Relaxed structures: I41md TaP(001) on P4/nmm SnO(001)

5 cells of TaP(001) on 4 of SnO(001), with [120] along [100]; the film is strained by +2.4% and +2.4% in the plane and −1.8% along its normal. The learned potential PET-MAD placed the film on the substrate, for up to three pairs of terminations. DFT then relaxed up to 6 Å on each side of the interface, with the rest of the substrate held and the rest of the film rigid, and the same atoms of each slab alone.

The interface (40 O, 25 P, 40 Sn and 25 Ta atoms), relaxed in r2SCAN+rVV10:
130
Lattice="7.5945 0 0 0 7.5945 0 0 0 50.4" pbc="T T F"
Sn 3.792 1.901 7.128
Sn 7.59 1.901 7.128
Sn 3.792 5.698 7.128
Sn 7.59 5.698 7.128
O 3.792 0.004 8.29
O 7.589 0.004 8.29
O 1.893 1.902 8.29
O 5.69 1.902 8.29
O 3.792 3.801 8.29
O 7.589 3.801 8.29
O 1.893 5.699 8.29
O 5.69 5.699 8.29
Sn 1.894 0.003 9.442
Sn 5.692 0.003 9.442
Sn 1.894 3.801 9.442
Sn 5.692 3.801 9.442
Sn 0 1.899 12.033
Sn 3.797 1.899 12.033
Sn 0 5.696 12.033
Sn 3.797 5.696 12.033
O 0 0 13.185
O 3.797 0 13.185
O 1.899 1.899 13.185
O 5.696 1.899 13.185
O 0 3.797 13.185
O 3.797 3.797 13.185
O 1.899 5.696 13.185
O 5.696 5.696 13.185
Sn 1.899 0 14.337
Sn 5.696 0 14.337
Sn 1.899 3.797 14.337
Sn 5.696 3.797 14.337
Sn 0 1.899 16.804
Sn 3.797 1.899 16.804
Sn 0 5.696 16.804
Sn 3.797 5.696 16.804
O 0 0 17.956
O 3.797 0 17.956
O 1.899 1.899 17.956
O 5.696 1.899 17.956
O 0 3.797 17.956
O 3.797 3.797 17.956
O 1.899 5.696 17.956
O 5.696 5.696 17.956
Sn 1.899 0 19.107
Sn 5.696 0 19.107
Sn 1.899 3.797 19.107
Sn 5.696 3.797 19.107
Sn 0 1.899 21.575
Sn 3.797 1.899 21.575
Sn 0 5.696 21.575
Sn 3.797 5.696 21.575
O 0 0 22.726
O 3.797 0 22.726
O 1.899 1.899 22.726
O 5.696 1.899 22.726
O 0 3.797 22.726
O 3.797 3.797 22.726
O 1.899 5.696 22.726
O 5.696 5.696 22.726
Sn 1.899 0 23.878
Sn 5.696 0 23.878
Sn 1.899 3.797 23.878
Sn 5.696 3.797 23.878
Sn 0.054 1.849 26.473
Sn 3.802 1.846 26.461
Sn 0.053 5.736 26.482
Sn 3.791 5.74 26.47
O 1.937 2.034 27.489
O 1.916 5.556 27.523
O 3.882 3.817 27.602
O 7.564 3.77 27.606
O 3.897 7.586 27.586
O 0.003 0.004 27.658
O 5.711 1.889 27.659
O 5.743 5.702 27.664
Sn 1.933 3.781 28.63
Sn 5.703 0 28.682
Sn 5.72 3.794 28.683
Sn 1.8 7.575 29.396
Ta 2.582 2.26 31.22
Ta 1.098 5.311 31.24
Ta 7.166 0.717 31.305
Ta 4.104 6.855 31.297
Ta 5.639 3.781 31.394
P 0.323 2.999 32.05
P 3.365 4.57 32.048
P 4.863 1.525 32.05
P 6.406 6.044 32.055
P 1.842 7.583 32.185
Ta 3.38 0.747 34.004
Ta 6.405 2.251 33.987
Ta 1.844 3.784 33.984
Ta 4.876 5.312 33.988
Ta 0.309 6.814 34.004
P 1.089 1.509 34.908
P 4.125 3.031 34.896
P 7.158 4.532 34.896
P 2.601 6.055 34.909
P 5.642 7.579 34.907
Ta 4.883 1.504 36.773
Ta 0.326 3.022 36.773
Ta 3.364 4.541 36.773
Ta 6.402 6.06 36.773
Ta 1.845 7.579 36.773
P 7.162 0.743 37.681
P 2.606 2.262 37.681
P 5.644 3.781 37.681
P 1.087 5.3 37.681
P 4.125 6.819 37.681
Ta 1.091 1.497 39.542
Ta 4.129 3.016 39.542
Ta 7.167 4.535 39.542
Ta 2.61 6.054 39.542
Ta 5.648 7.573 39.542
P 3.371 0.738 40.471
P 6.408 2.257 40.471
P 1.852 3.776 40.471
P 4.889 5.295 40.471
P 0.333 6.813 40.471
Ta 7.171 0.738 42.409
Ta 2.615 2.256 42.409
Ta 5.652 3.775 42.409
Ta 1.096 5.294 42.409
Ta 4.134 6.813 42.409
P 4.89 1.495 43.265
P 0.334 3.014 43.265
P 3.371 4.533 43.265
P 6.409 6.052 43.265
P 1.852 7.571 43.265

The strained slab of I41md TaP(001) alone (25 P and 25 Ta atoms), relaxed in r2SCAN+rVV10:
50
Lattice="7.5945 0 0 0 7.5945 0 0 0 25.6" pbc="T T F"
Ta 7.19 0.743 6.866
Ta 2.634 2.262 6.866
Ta 5.671 3.781 6.866
Ta 1.115 5.3 6.866
Ta 4.152 6.819 6.866
P 4.912 1.502 7.387
P 0.355 3.021 7.387
P 3.393 4.54 7.387
P 6.431 6.059 7.387
P 1.874 7.578 7.387
Ta 3.394 0.739 9.383
Ta 6.432 2.258 9.383
Ta 1.875 3.777 9.383
Ta 4.913 5.296 9.383
Ta 0.356 6.815 9.383
P 1.116 1.499 10.313
P 4.153 3.018 10.313
P 7.191 4.537 10.313
P 2.635 6.056 10.313
P 5.672 7.575 10.313
Ta 4.913 1.499 12.191
Ta 0.356 3.018 12.191
Ta 3.394 4.537 12.191
Ta 6.432 6.056 12.191
Ta 1.875 7.575 12.191
P 7.192 0.739 13.098
P 2.635 2.257 13.098
P 5.673 3.776 13.098
P 1.117 5.295 13.098
P 4.154 6.814 13.098
Ta 1.121 1.492 14.96
Ta 4.158 3.011 14.96
Ta 7.196 4.53 14.96
Ta 2.639 6.049 14.96
Ta 5.677 7.568 14.96
P 3.4 0.733 15.889
P 6.438 2.252 15.889
P 1.881 3.771 15.889
P 4.919 5.29 15.889
P 0.363 6.809 15.889
Ta 7.201 0.733 17.826
Ta 2.644 2.252 17.826
Ta 5.682 3.771 17.826
Ta 1.126 5.29 17.826
Ta 4.163 6.809 17.826
P 4.92 1.491 18.683
P 0.363 3.01 18.683
P 3.401 4.528 18.683
P 6.439 6.047 18.683
P 1.882 7.566 18.683
